Computed properties of Ti2W10AlCu3 (Fmm2)

This crystal was derived from TiMo5Al2 (P-4m2; itself a constructed crystal) by replacing Mo by W, then replacing 75% of the Al by Cu in an ordered pattern.

How was it computed?
We optimised the atoms and lattice with plane-wave r2SCAN in our DFT code, keeping the symmetry. For comparison we relaxed it with the hybrid HSE06 (our DFT code) and PBEsol (our DFT code).

Computing times, on virtual CPUs of a shared AMD EPYC server
Method | k-points | One run
r2SCAN (our DFT code) | 6×6×6 | 3.9 min on 1 CPU
r2SCAN (VASP) | 6×6×6 | not given
PBEsol (our DFT code) | 6×6×6 | 3.3 min on 1 CPU
HSE06 (our DFT code) | 6×6×6 | 1.7 min on 16 CPUs
PBEsol+DMFT (w2dynamics) | 6×6×6 | not given
One run is the wall time to compute the 16-atom cell from scratch, at fixed geometry with those k-points, plus any analysis of its bands, orbitals and charges, which differs between methods. DMFT's k-points and times are for primitive cells, which can have fewer atoms, and one run covers its bands and all the iterations of its loop.

HSE06 tends to make a metal's bands too wide and its moments too large, so a GGA is often nearer to measurement. The density of states is a broadened average over interpolated bands, and can be 20% or more from the value at the Fermi level itself.

Where are the atoms?
The crystal is orthorhombic (Fmm2). Its primitive cell in fractional coordinates:
a, b, c = 6.957, 6.964, 6.964 Å; α, β, γ = 90.82°, 60.44°, 60.44°
Al 0.5 0.1285 0.1285
Cu 0.5 0.6288 0.6288
Cu 0 0.3719 0.8719
Cu 0 0.8719 0.3719
Ti 0.0018 0.9995 0.9995
Ti 0.9982 0.5013 0.5013
W 0 0.2502 0.2502
W 0 0.7502 0.7502
W 0.5 0.002 0.7533
W 0.5 0.5033 0.2548
W 0.2513 0.4965 0.9945
W 0.2513 0.9945 0.4965
W 0.5 0.2548 0.5033
W 0.5 0.7533 0.002
W 0.7487 0.2478 0.7458
W 0.7487 0.7458 0.2478

What does the calculation predict?
Property | r2SCAN | HSE06 | PBEsol
Formation energy (eV/atom) | 0.162 | 0.246 | 0.137
Volume per atom (Å³) | 15.00 | 14.98 | 14.80
Bulk modulus (GPa) | n/a | n/a | 249
Density of states within 0.4 eV of E_F (states/eV per atom) | 0.91 | 0.73 | 0.95

It has no band gap in r2SCAN, and the states at the Fermi level are mainly W d. It has none in HSE06 either. The machine-learned potential SevenNet-0 disagrees on the formation energy, giving −0.080 eV/atom. The force field EAM disagrees on the volume per atom, giving 16.10 Å³. Dynamical mean-field theory (PBEsol+DMFT in w2dynamics; U = 9.4 eV and J = 0.98 eV on Cu d; U = 3.7 eV and J = 0.57 eV on Ti d) describes the paramagnet at 600 K. Such results depend on U and J. The paramagnet is a Fermi liquid. It has a mass enhancement of 1.0 and no large unscreened d moment.

What is known of its stability?
At 0 K, PBEsol finds no imaginary vibration at the zone centre. In r2SCAN it is unstable against its elements.